Relaxed surfaces of CuCd2GaSe4 (I-42m)

Miller indices refer to the conventional cell with roughly a = 5.9 Å, c = 11.9 Å. A slab's termination, or an adsorbate's site, needn't be the most stable one. Unless it was free, the lattice is the bulk crystal's, which may come from another functional.

A (102) slab with O added as an adsorbate (8 Cd, 4 Cu, 4 Ga, 1 O and 16 Se atoms), relaxed in r2SCAN+rVV10 with the first 16 atoms held:
33
Lattice="5.8013 0 0 0 16.5388 0 0 0 20.8223" pbc="T T F"
Se 1.317 14.412 5.671
Se 1.177 6.142 5.841
Se 1.529 2.306 5.901
Se 1.625 10.544 6.007
Cd 0.332 0.046 6.528
Cu 0.374 12.488 6.615
Ga 0.29 4.104 6.667
Cd 0.259 8.497 6.656
Cd 2.705 14.448 7.848
Cd 2.823 6.293 7.895
Cu 2.711 2.094 8.002
Se 4.239 4.069 8.136
Ga 2.755 10.549 8.1
Se 4.328 12.382 8.111
Se 4.19 0.167 8.252
Se 4.149 8.496 8.365
Se 1.323 2.034 10.004
Se 1.074 6.599 9.977
Se 1.287 10.423 10.084
Se 1.475 14.671 10.202
Ga 5.712 16.521 10.193
Cu 5.494 8.612 10.365
Cd 5.769 4.228 10.514
Cd 5.587 12.667 10.477
Ga 2.784 6.684 11.558
Cd 3.215 1.77 11.713
Cu 3.311 14.466 11.69
Cd 3.249 10.481 11.779
O 2.724 4.938 12.04
Se 4.664 16.336 12.317
Se 4.318 8.149 12.426
Se 4.19 4.035 12.641
Se 4.269 12.589 12.702

A (102) slab with O added as an adsorbate (8 Cd, 4 Cu, 4 Ga, 1 O and 16 Se atoms, net moment 0.1 μB), relaxed in r2SCAN+rVV10 with the first 16 atoms held:
33
Lattice="5.8013 0 0 0 16.5388 0 0 0 20.8223" pbc="T T F"
Se 1.317 14.412 5.671
Se 1.177 6.142 5.841
Se 1.529 2.306 5.901
Se 1.625 10.544 6.007
Cd 0.332 0.046 6.528
Cu 0.374 12.488 6.615
Ga 0.29 4.104 6.667
Cd 0.259 8.497 6.656
Cd 2.705 14.448 7.848
Cd 2.823 6.293 7.895
Cu 2.711 2.094 8.002
Se 4.239 4.069 8.136
Ga 2.755 10.549 8.1
Se 4.328 12.382 8.111
Se 4.19 0.167 8.252
Se 4.149 8.496 8.365
Se 1.177 2.092 9.986
Se 1.417 6.361 10.137
Cu 0.056 8.359 10.129
Se 1.391 10.399 10.08
Ga 5.633 0.038 10.239
Se 1.323 14.651 10.206
Cd 5.584 4.331 10.541
Cd 5.551 12.486 10.515
Cd 3.076 2.177 11.742
Cu 3.172 14.467 11.723
Ga 3.046 6.751 12.009
Cd 3.07 9.957 12.174
Se 4.341 16.502 12.243
Se 5.099 8.096 12.314
Se 3.942 12.429 12.537
Se 3.946 4.502 12.578
O 2.139 8.105 12.771

A (102) slab with O added as an adsorbate (8 Cd, 4 Cu, 4 Ga, 1 O and 16 Se atoms), relaxed in r2SCAN+rVV10 with the first 16 atoms held:
33
Lattice="5.8013 0 0 0 16.5388 0 0 0 20.8223" pbc="T T F"
Se 1.317 14.412 5.671
Se 1.177 6.142 5.841
Se 1.529 2.306 5.901
Se 1.625 10.544 6.007
Cd 0.332 0.046 6.528
Cu 0.374 12.488 6.615
Ga 0.29 4.104 6.667
Cd 0.259 8.497 6.656
Cd 2.705 14.448 7.848
Cd 2.823 6.293 7.895
Cu 2.711 2.094 8.002
Se 4.239 4.069 8.136
Ga 2.755 10.549 8.1
Se 4.328 12.382 8.111
Se 4.19 0.167 8.252
Se 4.149 8.496 8.365
Se 1.224 2.059 9.931
Se 1.361 10.326 10.102
Se 1.35 14.791 10.145
Ga 5.597 0.039 10.208
Se 1.369 6.402 10.192
Cu 5.653 8.419 10.301
Cd 5.677 4.224 10.456
Cd 5.733 12.609 10.514
Cd 3.453 10.129 11.63
Cd 3.067 1.953 11.676
Ga 3.197 6.255 11.671
Cu 3.081 14.998 11.795
O 2.807 13.173 12.258
Se 4.595 0.053 12.375
Se 4.572 7.947 12.431
Se 4.056 4.245 12.534
Se 4.287 12.296 12.695

A (102) slab with S added as an adsorbate (8 Cd, 4 Cu, 4 Ga, 1 S and 16 Se atoms), relaxed in r2SCAN+rVV10 with the first 16 atoms held:
33
Lattice="5.8013 0 0 0 16.5388 0 0 0 20.8223" pbc="T T F"
Se 1.317 14.412 5.671
Se 1.177 6.142 5.841
Se 1.529 2.306 5.901
Se 1.625 10.544 6.007
Cd 0.332 0.046 6.528
Cu 0.374 12.488 6.615
Ga 0.29 4.104 6.667
Cd 0.259 8.497 6.656
Cd 2.705 14.448 7.848
Cd 2.823 6.293 7.895
Cu 2.711 2.094 8.002
Se 4.239 4.069 8.136
Ga 2.755 10.549 8.1
Se 4.328 12.382 8.111
Se 4.19 0.167 8.252
Se 4.149 8.496 8.365
Se 1.208 2.057 9.962
Cu 0.003 8.444 10.103
Se 1.325 10.433 10.053
Se 1.37 6.404 10.197
Se 1.409 14.663 10.22
Ga 5.655 16.523 10.222
Cd 5.614 4.234 10.521
Cd 5.522 12.632 10.488
Cd 3.076 1.95 11.714
Cu 3.26 14.477 11.726
Ga 3.078 6.391 11.886
Cd 3.002 10.417 12.041
Se 5.045 7.801 12.265
Se 4.5 16.457 12.3
Se 3.976 4.283 12.581
Se 4.201 12.552 12.704
S 2.957 8.179 13.343

A (102) slab with S added as an adsorbate (8 Cd, 4 Cu, 4 Ga, 1 S and 16 Se atoms), relaxed in r2SCAN+rVV10 with the first 16 atoms held:
33
Lattice="5.8013 0 0 0 16.5388 0 0 0 20.8223" pbc="T T F"
Se 1.317 14.412 5.671
Se 1.177 6.142 5.841
Se 1.529 2.306 5.901
Se 1.625 10.544 6.007
Cd 0.332 0.046 6.528
Cu 0.374 12.488 6.615
Ga 0.29 4.104 6.667
Cd 0.259 8.497 6.656
Cd 2.705 14.448 7.848
Cd 2.823 6.293 7.895
Cu 2.711 2.094 8.002
Se 4.239 4.069 8.136
Ga 2.755 10.549 8.1
Se 4.328 12.382 8.111
Se 4.19 0.167 8.252
Se 4.149 8.496 8.365
Se 1.358 2.14 9.941
Se 1.292 10.391 10.08
Se 1.292 14.796 10.126
Ga 5.665 0.275 10.19
Se 1.278 6.404 10.17
Cu 5.643 8.433 10.314
Cd 5.598 4.166 10.534
Cd 5.576 12.639 10.471
Cu 2.784 13.897 11.577
Ga 3.093 6.331 11.684
Cd 3.262 10.372 11.786
Cd 2.561 1.969 12.296
Se 4.752 0.326 12.445
Se 4.412 8.126 12.386
Se 3.954 4.328 12.561
Se 4.224 12.577 12.695
S 0.426 1.55 13.596

A (102) slab with S added as an adsorbate (8 Cd, 4 Cu, 4 Ga, 1 S and 16 Se atoms), relaxed in r2SCAN+rVV10 with the first 16 atoms held:
33
Lattice="5.8013 0 0 0 16.5388 0 0 0 20.8223" pbc="T T F"
Se 1.317 14.412 5.671
Se 1.177 6.142 5.841
Se 1.529 2.306 5.901
Se 1.625 10.544 6.007
Cd 0.332 0.046 6.528
Cu 0.374 12.488 6.615
Ga 0.29 4.104 6.667
Cd 0.259 8.497 6.656
Cd 2.705 14.448 7.848
Cd 2.823 6.293 7.895
Cu 2.711 2.094 8.002
Se 4.239 4.069 8.136
Ga 2.755 10.549 8.1
Se 4.328 12.382 8.111
Se 4.19 0.167 8.252
Se 4.149 8.496 8.365
Se 1.191 2.101 9.984
Se 1.417 6.407 10.117
Se 1.352 10.39 10.062
Ga 5.641 0.039 10.236
Cu 5.743 8.378 10.16
Se 1.344 14.67 10.206
Cd 5.617 4.348 10.506
Cd 5.551 12.523 10.515
Cd 3.103 2.164 11.721
Cu 3.182 14.495 11.725
Ga 2.982 6.654 12.014
Cd 2.967 10.187 12.183
Se 4.382 16.518 12.256
Se 4.922 8.225 12.362
Se 3.996 4.494 12.57
Se 4.05 12.522 12.616
S 1.752 8.108 13.265

A (102) slab (8 Cd, 4 Cu, 4 Ga and 16 Se atoms), relaxed in r2SCAN+rVV10 with the first 16 atoms held:
32
Lattice="5.8013 0 0 0 16.5388 0 0 0 20.8223" pbc="T T F"
Se 1.317 14.412 5.671
Se 1.177 6.142 5.841
Se 1.529 2.306 5.901
Se 1.625 10.544 6.007
Cd 0.332 0.046 6.528
Cu 0.374 12.488 6.615
Ga 0.29 4.104 6.667
Cd 0.259 8.497 6.656
Cd 2.705 14.448 7.848
Cd 2.823 6.293 7.895
Cu 2.711 2.094 8.002
Se 4.239 4.069 8.136
Ga 2.755 10.549 8.1
Se 4.328 12.382 8.111
Se 4.19 0.167 8.252
Se 4.149 8.496 8.365
Se 1.244 2.067 9.954
Se 1.291 10.401 10.069
Ga 5.659 0.009 10.217
Se 1.337 6.485 10.185
Se 1.432 14.716 10.214
Cu 5.618 8.479 10.32
Cd 5.714 4.264 10.435
Cd 5.597 12.658 10.478
Cd 3.155 2.051 11.659
Ga 3.184 6.435 11.656
Cu 3.282 14.598 11.71
Cd 3.238 10.497 11.788
Se 4.535 0.014 12.309
Se 4.434 8.232 12.411
Se 4.071 4.405 12.493
Se 4.217 12.67 12.66

A (102) slab (8 Cd, 4 Cu, 4 Ga and 16 Se atoms), relaxed in HSE06+D4 with the first 16 atoms held:
32
Lattice="5.8013 0 0 0 16.5388 0 0 0 20.8223" pbc="T T F"
Se 1.317 14.412 5.671
Se 1.177 6.142 5.841
Se 1.529 2.306 5.901
Se 1.625 10.544 6.007
Cd 0.332 0.046 6.528
Cu 0.374 12.488 6.615
Ga 0.29 4.104 6.667
Cd 0.259 8.497 6.656
Cd 2.705 14.448 7.848
Cd 2.823 6.293 7.895
Cu 2.711 2.094 8.002
Se 4.239 4.069 8.136
Ga 2.755 10.549 8.1
Se 4.328 12.382 8.111
Se 4.19 0.167 8.252
Se 4.149 8.496 8.365
Se 1.229 2.047 9.96
Se 1.303 10.395 10.054
Ga 5.639 0.005 10.206
Se 1.337 6.44 10.162
Se 1.398 14.715 10.18
Cu 5.644 8.448 10.318
Cd 5.711 4.238 10.414
Cd 5.608 12.635 10.454
Ga 3.169 6.402 11.639
Cd 3.122 2.022 11.666
Cu 3.232 14.575 11.717
Cd 3.213 10.463 11.8
Se 4.531 0.012 12.3
Se 4.405 8.197 12.411
Se 4.072 4.374 12.46
Se 4.232 12.624 12.628

A (102) slab with O added as an adsorbate (8 Cd, 4 Cu, 4 Ga, 1 O and 16 Se atoms), relaxed in HSE06+D4 with the first 16 atoms held:
33
Lattice="5.8013 0 0 0 16.5388 0 0 0 20.8223" pbc="T T F"
Se 1.317 14.412 5.671
Se 1.177 6.142 5.841
Se 1.529 2.306 5.901
Se 1.625 10.544 6.007
Cd 0.332 0.046 6.528
Cu 0.374 12.488 6.615
Ga 0.29 4.104 6.667
Cd 0.259 8.497 6.656
Cd 2.705 14.448 7.848
Cd 2.823 6.293 7.895
Cu 2.711 2.094 8.002
Se 4.239 4.069 8.136
Ga 2.755 10.549 8.1
Se 4.328 12.382 8.111
Se 4.19 0.167 8.252
Se 4.149 8.496 8.365
Se 1.309 2.011 10.012
Se 1.074 6.568 9.956
Se 1.305 10.421 10.07
Se 1.439 14.664 10.165
Ga 5.696 16.512 10.18
Cu 5.517 8.599 10.365
Cd 5.765 4.207 10.466
Cd 5.593 12.641 10.454
Ga 2.771 6.679 11.543
Cd 3.204 1.759 11.708
Cu 3.26 14.465 11.693
Cd 3.205 10.491 11.814
O 2.755 4.941 12.034
Se 4.663 16.341 12.304
Se 4.278 8.16 12.426
Se 4.204 4.025 12.595
Se 4.293 12.579 12.675

A (102) slab with S added as an adsorbate (8 Cd, 4 Cu, 4 Ga, 1 S and 16 Se atoms), relaxed in HSE06+D4 with the first 16 atoms held:
33
Lattice="5.8013 0 0 0 16.5388 0 0 0 20.8223" pbc="T T F"
Se 1.317 14.412 5.671
Se 1.177 6.142 5.841
Se 1.529 2.306 5.901
Se 1.625 10.544 6.007
Cd 0.332 0.046 6.528
Cu 0.374 12.488 6.615
Ga 0.29 4.104 6.667
Cd 0.259 8.497 6.656
Cd 2.705 14.448 7.848
Cd 2.823 6.293 7.895
Cu 2.711 2.094 8.002
Se 4.239 4.069 8.136
Ga 2.755 10.549 8.1
Se 4.328 12.382 8.111
Se 4.19 0.167 8.252
Se 4.149 8.496 8.365
Se 1.196 2.037 9.966
Se 1.341 10.439 10.046
Cu 5.796 8.475 10.106
Se 1.385 6.375 10.18
Se 1.381 14.664 10.187
Ga 5.638 16.519 10.209
Cd 5.634 4.217 10.49
Cd 5.539 12.614 10.46
Cd 3.055 1.929 11.707
Cu 3.223 14.465 11.731
Ga 3.095 6.343 11.839
Cd 2.993 10.426 12.036
Se 5.052 7.731 12.261
Se 4.501 16.464 12.29
Se 3.997 4.25 12.543
Se 4.238 12.523 12.675
S 3.006 8.162 13.283

A (110) slab (10 Cd, 5 Cu, 5 Ga and 20 Se atoms), relaxed in r2SCAN+rVV10 with the first 16 atoms held:
40
Lattice="7.1819 0 0 -2.4934 6.7352 0 0 0 32.845" pbc="T T F"
Cd 3.591 0 13.345
Se 6.112 0.745 13.344
Cd -1.247 3.368 13.345
Se 1.275 4.112 13.345
Ga 0 0 15.396
Se 2.242 0.94 15.396
Cu 2.344 3.368 15.396
Se 4.586 4.306 15.396
Cd 3.591 0 17.448
Se 6.112 0.745 17.449
Cd -1.247 3.368 17.448
Se 1.275 4.112 17.448
Cu 0 0 19.5
Se 2.241 0.939 19.5
Ga 2.344 3.368 19.5
Se 4.586 4.307 19.5
Se 2.256 0.907 6.958
Se 4.621 4.305 6.958
Cu 2.709 3.114 7.736
Ga -2.182 6.518 7.704
Cd 3.55 0.053 9.087
Cd 5.871 3.388 9.087
Se 6.081 0.767 9.341
Se 1.226 4.146 9.296
Se 2.275 0.939 11.258
Ga 2.336 3.373 11.305
Se 4.598 4.276 11.258
Cu -2.444 6.701 11.341
Cd 3.602 0.016 21.541
Cd 5.924 3.352 21.541
Se 6.14 0.725 21.551
Se 1.275 4.112 21.572
Se 2.263 0.979 23.613
Se 4.556 4.273 23.613
Ga -2.446 6.702 23.61
Cu 2.164 3.493 23.773
Cd -0.795 3.24 25.116
Cd 1.374 6.356 25.116
Se 6.192 0.689 25.633
Se 1.444 3.994 25.99

A (102) slab (16 Cd, 8 Cu, 8 Ga and 32 Se atoms), relaxed in r2SCAN+rVV10 with the first 20 atoms held:
64
Lattice="5.8028 0 0 0 16.5429 0 0 0 29.0928" pbc="T T F"
Se 1.45 6.455 11.564
Se 1.451 14.726 11.565
Se 4.352 0.04 13.393
Se 4.352 8.312 13.393
Cd 2.901 2.23 13.513
Ga 2.901 6.365 13.513
Cd 2.901 10.501 13.513
Cu 2.901 14.637 13.513
Se 4.352 4.419 13.632
Se 4.352 12.691 13.632
Se 1.45 6.276 15.461
Se 1.451 14.548 15.46
Cd 0 0.194 15.58
Cu 0 4.33 15.58
Cd 0 8.466 15.58
Ga 0 12.601 15.58
Se 1.45 2.384 15.699
Se 1.451 10.655 15.7
Se 4.352 4.241 17.528
Se 4.352 12.512 17.529
Se 1.455 14.433 6.955
Se 1.622 2.286 7.162
Se 1.383 6.121 7.156
Se 1.724 10.534 7.269
Cd 0.398 0.046 7.758
Cu 0.503 12.496 7.846
Ga 0.394 4.11 7.898
Cd 0.391 8.448 7.874
Se 4.38 12.419 9.249
Cd 2.735 14.502 9.203
Cu 2.753 2.062 9.279
Se 4.307 4.029 9.308
Cd 2.914 6.287 9.338
Ga 2.905 10.51 9.335
Se 4.283 0.17 9.509
Se 4.293 8.491 9.586
Se 1.429 2.049 11.319
Se 1.466 10.367 11.316
Ga 5.764 0.092 11.437
Cd 5.796 12.55 11.442
Cd 0.014 4.253 11.496
Cu 0.028 8.419 11.462
Cu 2.929 10.547 17.631
Cd 2.915 14.714 17.597
Ga 2.862 2.332 17.656
Cd 2.895 6.417 17.65
Se 4.331 0.375 17.774
Se 4.367 8.6 17.777
Se 1.391 10.475 19.507
Se 1.382 2.254 19.584
Cu 5.655 0.362 19.814
Se 1.479 6.548 19.844
Ga 0.004 8.457 19.758
Cd 0.012 12.68 19.755
Se 1.405 14.938 19.785
Cd 5.637 4.465 19.89
Cu 3.405 6.471 21.246
Cd 3.292 10.519 21.219
Ga 3.295 14.857 21.194
Cd 3.3 2.378 21.334
Se 4.625 8.433 21.823
Se 4.524 0.138 21.931
Se 4.285 12.846 21.937
Se 4.357 4.534 22.137

A (102) slab with N added as an adsorbate (8 Cd, 4 Cu, 4 Ga, 1 N and 16 Se atoms, net moment 1 μB), relaxed in RPBE with the first 16 atoms held:
33
Lattice="5.989 0 0 0 17.0173 0 0 0 21.0075" pbc="T T F"
Se 1.363 14.797 5.723
Se 1.554 2.327 5.947
Se 1.271 6.269 5.853
Se 1.637 10.808 6.024
Cd 0.3 0.001 6.523
Cd 0.254 8.679 6.603
Cu 0.362 12.81 6.59
Ga 0.301 4.204 6.679
Cd 2.786 14.838 7.948
Cd 2.949 6.442 7.969
Cu 2.806 2.089 8.056
Ga 2.849 10.796 8.145
Se 4.445 12.698 8.135
Se 4.403 4.155 8.187
Se 4.339 0.132 8.329
Se 4.316 8.704 8.389
Se 1.308 2.083 10.09
Se 1.372 10.671 10.186
Se 1.315 6.528 10.26
Ga 5.845 0.005 10.353
Cu 5.862 8.646 10.44
Se 1.468 15.133 10.363
Cd 5.837 4.284 10.549
Cd 5.787 13.002 10.534
Cd 3.198 2.058 11.893
Cu 3.358 15.12 11.894
Ga 3.019 6.4 11.987
Cd 3.238 11.117 11.999
Se 4.689 0.037 12.501
Se 4.79 8.944 12.584
Se 4.207 4.422 12.693
Se 4.443 13.219 12.809
N 3.267 7.989 12.943

A (102) slab with N added as an adsorbate (8 Cd, 4 Cu, 4 Ga, 1 N and 16 Se atoms, net moment 1 μB), relaxed in RPBE with the first 16 atoms held:
33
Lattice="5.989 0 0 0 17.0173 0 0 0 21.0075" pbc="T T F"
Se 1.363 14.797 5.723
Se 1.554 2.327 5.947
Se 1.271 6.269 5.853
Se 1.637 10.808 6.024
Cd 0.3 0.001 6.523
Cd 0.254 8.679 6.603
Cu 0.362 12.81 6.59
Ga 0.301 4.204 6.679
Cd 2.786 14.838 7.948
Cd 2.949 6.442 7.969
Cu 2.806 2.089 8.056
Ga 2.849 10.796 8.145
Se 4.445 12.698 8.135
Se 4.403 4.155 8.187
Se 4.339 0.132 8.329
Se 4.316 8.704 8.389
Se 1.321 2.088 10.078
Se 1.379 10.622 10.181
Ga 5.825 0.026 10.344
Se 1.452 6.57 10.335
Cu 5.845 8.677 10.426
Se 1.425 15.151 10.414
Cd 5.924 4.323 10.546
Cd 5.791 13.005 10.63
Ga 3.323 6.448 11.844
Cd 3.479 10.398 11.789
Cd 3.203 2.115 11.878
N 4.422 12.304 12.173
Cu 3.174 15.349 12.17
Se 4.705 0.106 12.517
Se 4.69 8.227 12.582
Se 4.287 4.419 12.703
Se 3.286 13.266 13.228

A (102) slab with N added as an adsorbate (8 Cd, 4 Cu, 4 Ga, 1 N and 16 Se atoms, net moment 1 μB), relaxed in RPBE with the first 16 atoms held:
33
Lattice="5.989 0 0 0 17.0173 0 0 0 21.0075" pbc="T T F"
Se 1.363 14.797 5.723
Se 1.554 2.327 5.947
Se 1.271 6.269 5.853
Se 1.637 10.808 6.024
Cd 0.3 0.001 6.523
Cd 0.254 8.679 6.603
Cu 0.362 12.81 6.59
Ga 0.301 4.204 6.679
Cd 2.786 14.838 7.948
Cd 2.949 6.442 7.969
Cu 2.806 2.089 8.056
Ga 2.849 10.796 8.145
Se 4.445 12.698 8.135
Se 4.403 4.155 8.187
Se 4.339 0.132 8.329
Se 4.316 8.704 8.389
Se 1.317 2.035 10.07
Se 1.355 10.679 10.195
Se 1.471 15.096 10.349
Ga 5.854 16.982 10.342
Se 1.5 6.484 10.412
Cd 5.936 4.293 10.536
Cu 5.438 9.115 10.542
Cd 5.778 12.983 10.564
Cd 3.206 1.926 11.848
Cu 3.342 15.077 11.88
Cd 3.248 11.117 12.02
Ga 3.151 6.142 12.142
N 4.483 9.256 12.151
Se 4.724 16.968 12.495
Se 4.358 4.158 12.745
Se 4.433 13.206 12.841
Se 3.906 8.101 13.403

A (102) slab (8 Cd, 4 Cu, 4 Ga and 16 Se atoms), relaxed in RPBE with the first 16 atoms held:
32
Lattice="5.989 0 0 0 17.0173 0 0 0 21.0075" pbc="T T F"
Se 1.363 14.797 5.723
Se 1.554 2.327 5.947
Se 1.271 6.269 5.853
Se 1.637 10.808 6.024
Cd 0.3 0.001 6.523
Cd 0.254 8.679 6.603
Cu 0.362 12.81 6.59
Ga 0.301 4.204 6.679
Cd 2.786 14.838 7.948
Cd 2.949 6.442 7.969
Cu 2.806 2.089 8.056
Ga 2.849 10.796 8.145
Se 4.445 12.698 8.135
Se 4.403 4.155 8.187
Se 4.339 0.132 8.329
Se 4.316 8.704 8.389
Se 1.317 2.087 10.112
Se 1.347 10.654 10.177
Se 1.408 6.623 10.317
Se 1.45 15.106 10.373
Ga 5.843 17.008 10.362
Cd 5.923 4.347 10.527
Cu 5.797 8.714 10.453
Cd 5.773 12.972 10.56
Ga 3.287 6.564 11.828
Cd 3.244 2.105 11.894
Cu 3.359 14.995 11.917
Cd 3.299 10.768 11.977
Se 4.637 17.002 12.481
Se 4.553 8.438 12.553
Se 4.27 4.51 12.666
Se 4.346 12.996 12.784
